Relaxed structures: C2/c Cu6Sn5(110) on Fm-3m TiN(100)

1 cell of Cu6Sn5(110) on 7 of TiN(100), with [1-10] along [01-3]; the film is strained by +2.1% and −3.9% in the plane and +1.2% along its normal. The learned potential PET-MAD placed the film on the substrate, for up to three pairs of terminations. DFT then relaxed up to 6 Å on each side of the interface, with the rest of the substrate held and the rest of the film rigid, and the same atoms of each slab alone.

The interface (24 Cu, 42 N, 20 Sn and 42 Ti atoms), relaxed in r2SCAN+rVV10:
128
Lattice="2.9929 5.9858 0 -8.9787 2.9929 0 0 0 38.4" pbc="T T F"
N -8.977 2.993 7.227
N -5.984 2.993 7.227
N -2.991 2.993 7.227
N 0.001 2.993 7.227
N -5.984 5.985 7.227
N -2.991 5.985 7.227
N 0.001 5.985 7.227
Ti -1.496 1.494 7.409
Ti -7.482 4.487 7.409
Ti -4.489 4.487 7.409
Ti -1.496 4.487 7.409
Ti 1.497 4.487 7.409
Ti -4.489 7.48 7.409
Ti -1.496 7.48 7.409
N -1.497 1.495 9.39
Ti -5.988 2.991 9.41
Ti -2.995 2.991 9.41
Ti -0.002 2.991 9.41
N -7.482 4.488 9.39
N -4.49 4.488 9.39
N -1.497 4.488 9.39
N 1.496 4.488 9.39
Ti -5.988 5.984 9.41
Ti -2.995 5.984 9.41
Ti -0.002 5.984 9.41
Ti 2.991 5.984 9.41
N -4.49 7.481 9.39
N -1.497 7.481 9.39
Ti -1.499 1.496 11.49
N -5.986 2.992 11.52
N -2.993 2.992 11.52
N 0 2.992 11.52
Ti -7.485 4.489 11.49
Ti -4.492 4.489 11.49
Ti -1.499 4.489 11.49
Ti 1.494 4.489 11.49
N -5.986 5.984 11.52
N -2.993 5.985 11.52
N 0 5.984 11.52
N 2.992 5.984 11.52
Ti -4.492 7.482 11.49
Ti -1.499 7.482 11.49
Ti -0.004 0.001 13.63
N -4.491 1.498 13.594
N -1.499 1.497 13.603
Ti -5.992 2.991 13.634
Ti -2.993 2.994 13.629
Ti -0.002 2.992 13.635
N -7.482 4.49 13.596
N -4.492 4.486 13.604
N -1.498 4.486 13.603
N 1.493 4.49 13.603
Ti -5.985 5.987 13.628
Ti -2.993 5.983 13.629
Ti -0.002 5.984 13.633
N -4.492 7.482 13.593
Ti -1.501 1.489 15.712
N -2.996 2.992 15.75
Ti -7.482 4.483 15.713
Ti -4.491 4.494 15.719
Ti -1.503 4.492 15.715
Ti 1.504 4.488 15.715
N -5.988 5.984 15.749
N -2.998 5.988 15.736
N 2.993 5.984 15.735
Ti -4.493 7.48 15.71
Ti -1.508 7.484 15.703
N -5.989 2.993 15.764
N -0.002 2.994 15.76
N -0.002 5.982 15.754
N -4.481 1.499 17.808
N -1.506 1.498 17.836
Ti -8.971 2.996 17.785
Ti -6.013 2.965 17.809
Ti -3.004 2.957 17.788
Ti 0.014 2.977 17.778
N -7.478 4.503 17.814
N -4.488 4.487 17.8
N -1.498 4.485 17.839
N 1.486 4.49 17.833
Ti -5.99 5.992 17.807
Ti -2.977 6.019 17.789
Ti -0.041 6.001 17.783
N -4.499 7.476 17.81
Cu -4.244 4.416 19.723
Cu -1.638 1.475 19.849
Cu 1.29 4.716 19.825
Cu -1.346 4.288 19.904
Sn -8.396 3.379 20.585
Sn -2.751 6.422 20.671
Sn -6.031 5.842 20.828
Cu -5.875 3.061 20.961
Sn -3.214 2.787 21.425
Cu -0.091 6.023 21.517
Sn 0.12 3.23 21.916
Cu -4.554 7.567 22.286
Cu -1.911 4.729 22.906
Cu -2.071 7.387 22.94
Sn 2.275 5.966 23.199
Cu -6.46 6.266 23.322
Sn -6.304 3.666 23.555
Cu -3.682 3.23 24.108
Sn -3.966 5.911 24.271
Cu 0.686 2.001 24.517
Sn -0.405 6.382 24.593
Sn -1.375 3.436 25.323
Cu -5.531 1.956 25.453
Cu -0.976 0.653 25.759
Sn -6.684 6.936 25.765
Sn -7.391 3.289 26.719
Sn -4.263 3.903 26.787
Cu 0.261 5.152 26.928
Cu -4.312 6.644 26.857
Cu 0.37 2.588 27.056
Sn -1.762 6.657 27.671
Cu -1.696 3.961 27.988
Cu -6.179 5.461 28.095
Sn -1.631 1.235 28.295
Cu -3.745 5.247 28.983
Cu -3.647 2.699 29.063
Cu -8.032 4.174 29.177
Sn 0.67 3.805 29.46
Sn -4.827 7.525 29.519
Cu -2.307 7.025 30.242
Cu 2.083 5.795 30.267
Sn -5.681 3.811 30.386
Sn -2.032 4.331 30.79
Sn -2.856 1.25 31.199

The strained slab of C2/c Cu6Sn5(110) alone (24 Cu and 20 Sn atoms), relaxed in r2SCAN+rVV10:
44
Lattice="2.9929 5.9858 0 -8.9787 2.9929 0 0 0 25.6" pbc="T T F"
Sn -8.259 3.378 7.104
Sn -2.729 6.583 7.417
Sn -6.035 5.719 7.527
Cu -1.662 4.356 8.044
Cu -5.932 3.13 8.135
Cu 1.815 4.896 8.241
Cu -1.27 1.426 8.253
Sn -3.478 2.571 8.418
Cu -0.159 6.02 9.198
Cu -4.611 7.531 9.184
Cu -4.242 4.915 9.275
Sn 0.182 3.21 9.393
Cu -2.192 7.306 10.099
Cu -1.94 4.777 10.424
Sn 2.463 6.059 10.447
Cu -6.38 6.264 10.407
Sn -6.383 3.598 10.684
Cu -3.769 3.254 11.293
Sn -4.025 6.035 11.592
Cu 0.749 2.055 11.784
Sn -0.399 6.566 11.874
Sn -1.396 3.444 12.553
Cu -5.552 1.964 12.683
Cu -0.997 0.662 12.99
Sn -6.705 6.945 12.995
Sn -7.412 3.297 13.949
Sn -4.284 3.911 14.017
Cu -4.333 6.652 14.087
Cu 0.241 5.16 14.158
Cu 0.349 2.597 14.286
Sn -1.783 6.665 14.901
Cu -1.717 3.969 15.218
Cu -6.2 5.469 15.325
Sn -1.652 1.243 15.525
Cu -3.766 5.255 16.213
Cu -3.668 2.707 16.293
Cu -8.053 4.182 16.408
Sn 0.649 3.813 16.69
Sn -4.848 7.534 16.749
Cu 2.062 5.803 17.497
Cu -2.328 7.033 17.472
Sn -5.702 3.819 17.616
Sn -2.053 4.339 18.02
Sn -2.877 1.259 18.43

The interface (24 Cu, 42 N, 20 Sn and 42 Ti atoms), relaxed in r2SCAN+rVV10:
128
Lattice="2.9929 5.9858 0 -8.9787 2.9929 0 0 0 38.4" pbc="T T F"
N -8.977 2.993 7.225
N -5.984 2.993 7.225
N -2.991 2.993 7.225
N 0.001 2.993 7.225
N -5.984 5.985 7.225
N -2.991 5.985 7.225
N 0.001 5.985 7.225
Ti -1.496 1.494 7.407
Ti -7.482 4.487 7.407
Ti -4.489 4.487 7.407
Ti -1.496 4.487 7.407
Ti 1.497 4.487 7.407
Ti -4.489 7.48 7.407
Ti -1.496 7.48 7.407
N -1.497 1.495 9.388
Ti -5.988 2.991 9.408
Ti -2.995 2.991 9.408
Ti -0.002 2.991 9.408
N -7.482 4.488 9.388
N -4.49 4.488 9.388
N -1.497 4.488 9.388
N 1.496 4.488 9.388
Ti -5.988 5.984 9.408
Ti -2.995 5.984 9.408
Ti -0.002 5.984 9.408
Ti 2.991 5.984 9.408
N -4.49 7.481 9.388
N -1.497 7.481 9.388
Ti -1.499 1.496 11.488
N -5.986 2.992 11.518
N -2.993 2.992 11.518
N 0 2.992 11.518
Ti -7.485 4.489 11.488
Ti -4.492 4.489 11.488
Ti -1.499 4.489 11.488
Ti 1.494 4.489 11.488
N -5.986 5.984 11.518
N -2.993 5.985 11.518
N 0 5.984 11.518
N 2.992 5.984 11.518
Ti -4.492 7.482 11.488
Ti -1.499 7.482 11.488
Ti 0.001 0.002 13.634
N -4.492 1.501 13.606
N -1.497 1.501 13.593
Ti -5.989 3.007 13.635
Ti -2.997 2.998 13.632
Ti 0 2.992 13.63
N -7.482 4.497 13.582
N -4.491 4.496 13.591
N -1.496 4.497 13.6
N 1.495 4.492 13.588
Ti -5.984 5.998 13.632
Ti -2.999 5.994 13.637
Ti 0.004 5.992 13.632
N -4.488 7.493 13.588
N 0.003 0.017 15.742
Ti -4.48 1.506 15.729
Ti -1.506 1.518 15.712
N -5.985 3.002 15.75
N 0.002 3.011 15.736
Ti -7.484 4.505 15.684
Ti -4.479 4.494 15.705
Ti -1.511 4.49 15.728
Ti 1.495 4.515 15.695
N -5.985 6 15.742
N -0.001 5.997 15.741
Ti -4.487 7.487 15.695
N -2.998 3.001 15.759
N -2.995 6 15.75
Ti -5.989 6.024 17.748
N -4.51 1.511 17.847
N -1.475 1.525 17.82
Ti -8.955 3.002 17.758
Ti -3.028 2.993 17.82
Ti 0.045 2.975 17.761
Ti -6.011 3.051 17.759
N -7.466 4.521 17.775
N -4.512 4.508 17.833
N -1.499 4.499 17.786
N 1.517 4.511 17.816
Ti -3.065 6.02 17.778
Ti 0.08 5.994 17.772
N -4.498 7.509 17.835
Cu -1.523 7.186 19.793
Sn -1.465 4.513 20.059
Sn -7.833 4.299 20.679
Sn -1.961 0.758 20.753
Cu 0.943 4.029 20.764
Cu -3.514 5.753 20.831
Cu -3.401 3.069 20.947
Sn -5.525 7.193 21.494
Cu -5.359 4.433 21.979
Cu -0.869 2.854 22.089
Sn -2.308 7.707 22.228
Cu -7.428 5.738 22.924
Cu -7.303 3.146 23.086
Cu -2.791 1.697 23.208
Sn -2.898 4.43 23.177
Sn 0.32 5.02 23.346
Cu -6.094 7.619 24.159
Sn -0.378 1.343 24.257
Cu -1.594 6.387 24.503
Sn -5.726 4.905 24.68
Sn -3.733 7.813 25.308
Cu 1.09 3.34 25.438
Cu -3.334 5.03 25.745
Sn -3.057 2.335 25.75
Sn -0.775 4.7 26.655
Sn 2.373 5.269 26.746
Cu -0.682 2.073 26.845
Cu -5.083 3.558 26.929
Cu -1.993 6.978 27.056
Sn -7.097 5.081 27.681
Cu -7.024 2.362 27.985
Cu 0.465 6.803 28.046
Sn -3.993 5.629 28.288
Cu -0.055 0.661 28.854
Cu -6.016 7.104 29.07
Cu -1.399 5.562 29.159
Sn -4.625 2.209 29.451
Sn -1.244 2.94 29.493
Cu -3.271 4.24 30.286
Cu -7.661 5.523 30.28
Sn 0.923 5.262 30.418
Sn -7.332 2.658 30.794
Cu -0.481 1.124 31.242
Sn -5.22 5.646 31.217

The strained slab of C2/c Cu6Sn5(110) alone (24 Cu and 20 Sn atoms), relaxed in r2SCAN+rVV10:
44
Lattice="2.9929 5.9858 0 -8.9787 2.9929 0 0 0 25.6" pbc="T T F"
Sn -1.48 4.408 7.077
Cu -1.387 6.965 7.349
Sn -7.807 4.538 7.882
Sn -1.873 0.888 7.974
Cu 0.887 4.266 8.197
Cu -3.436 5.732 8.224
Cu -3.4 3.111 8.298
Sn -5.511 7.279 8.803
Cu -5.348 4.511 9.292
Cu -0.878 2.976 9.363
Sn -5.312 1.79 9.569
Cu -7.412 5.837 10.219
Cu -7.304 3.256 10.34
Cu -2.766 1.755 10.506
Sn -2.839 4.485 10.482
Sn 0.338 5.12 10.682
Sn -0.361 1.436 11.528
Cu -6.071 7.712 11.467
Cu -1.583 6.472 11.824
Sn -5.706 5.001 11.97
Sn -3.718 7.902 12.606
Cu 1.105 3.428 12.736
Sn -3.042 2.423 13.048
Cu -3.319 5.119 13.042
Sn -0.761 4.788 13.953
Sn 2.388 5.357 14.044
Cu -0.668 2.161 14.143
Cu -5.068 3.646 14.227
Cu -1.979 7.066 14.354
Sn -7.082 5.169 14.979
Cu -2.513 0.906 15.343
Cu -7.009 2.45 15.282
Sn -3.978 5.717 15.585
Cu -0.041 0.749 16.152
Cu -6.001 7.192 16.368
Cu -1.385 5.651 16.456
Sn -4.61 2.297 16.749
Sn -1.23 3.029 16.79
Cu -3.257 4.328 17.584
Cu -7.646 5.611 17.578
Sn 0.938 5.35 17.716
Sn -7.318 2.747 18.092
Cu -0.467 1.212 18.54
Sn -5.205 5.734 18.515

The interface (24 Cu, 42 N, 20 Sn and 42 Ti atoms), relaxed in r2SCAN+rVV10:
128
Lattice="2.9929 5.9858 0 -8.9787 2.9929 0 0 0 38.4" pbc="T T F"
N -8.977 2.993 7.113
N -5.984 2.993 7.113
N -2.991 2.993 7.113
N 0.001 2.993 7.113
N -5.984 5.985 7.113
N -2.991 5.985 7.113
N 0.001 5.985 7.113
Ti -1.496 1.494 7.295
Ti -7.482 4.487 7.295
Ti -4.489 4.487 7.295
Ti -1.496 4.487 7.295
Ti 1.497 4.487 7.295
Ti -4.489 7.48 7.295
Ti -1.496 7.48 7.295
N -1.497 1.495 9.276
Ti -5.988 2.991 9.296
Ti -2.995 2.991 9.296
Ti -0.002 2.991 9.296
N -7.482 4.488 9.276
N -4.49 4.488 9.276
N -1.497 4.488 9.276
N 1.496 4.488 9.276
Ti -5.988 5.984 9.296
Ti -2.995 5.984 9.296
Ti -0.002 5.984 9.296
Ti 2.991 5.984 9.296
N -4.49 7.481 9.276
N -1.497 7.481 9.276
Ti -1.499 1.496 11.377
N -5.986 2.992 11.406
N -2.993 2.992 11.406
N 0 2.992 11.406
Ti -7.485 4.489 11.377
Ti -4.492 4.489 11.377
Ti -1.499 4.489 11.377
Ti 1.494 4.489 11.377
N -5.986 5.984 11.406
N -2.993 5.985 11.406
N 0 5.984 11.406
N 2.992 5.984 11.406
Ti -4.492 7.482 11.377
Ti -1.499 7.482 11.377
N -1.497 1.494 13.485
Ti -5.993 2.997 13.517
Ti -2.992 2.986 13.522
Ti 0.002 2.99 13.532
N -7.486 4.491 13.495
N -4.491 4.489 13.477
N -1.496 4.485 13.482
N 1.492 4.486 13.484
Ti -5.991 5.991 13.526
Ti -2.991 5.984 13.512
Ti 0.006 5.977 13.518
Ti 2.984 5.987 13.532
N -4.492 7.484 13.476
N -1.496 7.48 13.477
Ti -1.516 1.495 15.608
N -5.988 2.989 15.603
N -2.995 2.993 15.646
Ti -7.486 4.481 15.613
Ti -4.485 4.484 15.598
Ti -1.497 4.496 15.602
Ti 1.49 4.496 15.6
N -5.992 5.981 15.644
N -2.993 5.982 15.61
N -0.003 5.986 15.635
Ti -4.485 7.471 15.587
Ti -1.5 7.479 15.603
N -0.004 2.989 15.656
N 2.989 5.984 15.65
Ti -6.021 2.985 17.634
N -1.489 1.503 17.715
Ti -2.989 2.984 17.681
Ti -0.016 3.001 17.672
N -4.497 4.503 17.662
N -1.489 4.481 17.723
N 1.502 4.478 17.724
Ti -5.968 6.013 17.651
Ti -2.988 5.984 17.661
Ti 0.001 5.983 17.705
Ti 2.961 5.965 17.658
N -4.505 7.481 17.712
N -1.492 7.463 17.685
N -7.495 4.485 17.798
Cu -7.35 4.467 19.828
Sn -5.131 3.048 20.238
Sn -3.049 5.632 20.472
Sn 0.507 6.223 20.626
Cu -2.706 2.939 20.851
Sn -0.209 2.468 21.339
Sn -5.847 6.163 21.43
Cu 2.914 5.842 21.686
Cu -1.489 7.311 22.05
Cu -1.297 4.712 22.114
Sn -6.624 2.911 22.698
Cu 1.101 4.518 22.847
Cu -3.415 6.095 23.075
Sn -3.302 3.344 23.404
Cu -5.512 7.377 23.891
Cu -5.366 4.837 24.038
Sn -0.699 0.691 24.233
Cu -0.743 3.316 24.155
Sn -0.835 6.072 24.281
Cu -7.125 3.343 25.246
Sn -7.375 6.04 25.236
Cu -2.546 2.038 25.551
Sn -3.708 6.544 25.677
Sn -4.709 3.483 26.311
Cu -5.856 7.979 26.474
Sn -1.066 4.005 26.764
Cu -1.333 6.713 26.819
Sn 1.223 6.328 27.708
Cu 1.341 3.718 27.821
Sn -7.615 4.006 27.774
Cu -3.08 5.196 27.953
Cu -2.999 2.627 28.052
Sn -5.08 6.676 28.73
Cu -0.587 2.501 29.002
Cu -5.072 4.001 28.988
Sn -2.028 7.343 29.372
Cu -6.993 5.293 30.008
Cu -7.033 2.805 30.058
Cu -2.417 1.159 30.195
Sn 0.658 4.454 30.44
Sn -2.767 3.774 30.462
Cu -5.84 7.422 31.043
Cu -1.344 5.742 31.144
Sn -0.023 1.05 31.299

The strained slab of C2/c Cu6Sn5(110) alone (24 Cu and 20 Sn atoms), relaxed in r2SCAN+rVV10:
44
Lattice="2.9929 5.9858 0 -8.9787 2.9929 0 0 0 25.6" pbc="T T F"
Sn -5.303 2.719 7.044
Sn -3.082 5.667 7.496
Sn 0.583 6.218 7.901
Cu -2.824 2.966 8.026
Cu -7.204 4.215 8.005
Sn -0.288 2.473 8.795
Sn -5.766 6.186 8.792
Cu -6.041 8.819 9.089
Cu -1.464 7.305 9.182
Cu -1.349 4.75 9.272
Sn -6.464 2.775 9.959
Cu 1.085 4.534 10.163
Cu -3.385 6.032 10.265
Sn -3.316 3.322 10.591
Cu -5.488 7.387 11.188
Cu -5.346 4.831 11.323
Cu -0.779 3.351 11.424
Sn -0.718 0.71 11.541
Sn -0.856 6.088 11.486
Cu -7.133 3.325 12.471
Sn -7.388 6.018 12.485
Cu -2.562 2.034 12.803
Sn -3.724 6.54 12.93
Sn -4.725 3.479 13.563
Cu -5.872 7.975 13.726
Sn -1.082 4.001 14.016
Cu -1.349 6.709 14.071
Sn -7.631 4.002 15.026
Sn 1.207 6.324 14.96
Cu 1.325 3.714 15.073
Cu -3.096 5.192 15.206
Cu -3.015 2.622 15.305
Sn -5.096 6.672 15.983
Cu -5.088 3.997 16.24
Cu -0.604 2.497 16.254
Sn -2.044 7.339 16.624
Cu -7.049 2.801 17.31
Cu -7.009 5.288 17.261
Cu -2.433 1.155 17.448
Sn -2.783 3.77 17.714
Sn 0.642 4.45 17.692
Cu -5.856 7.418 18.296
Cu -1.36 5.738 18.396
Sn -0.039 1.046 18.552
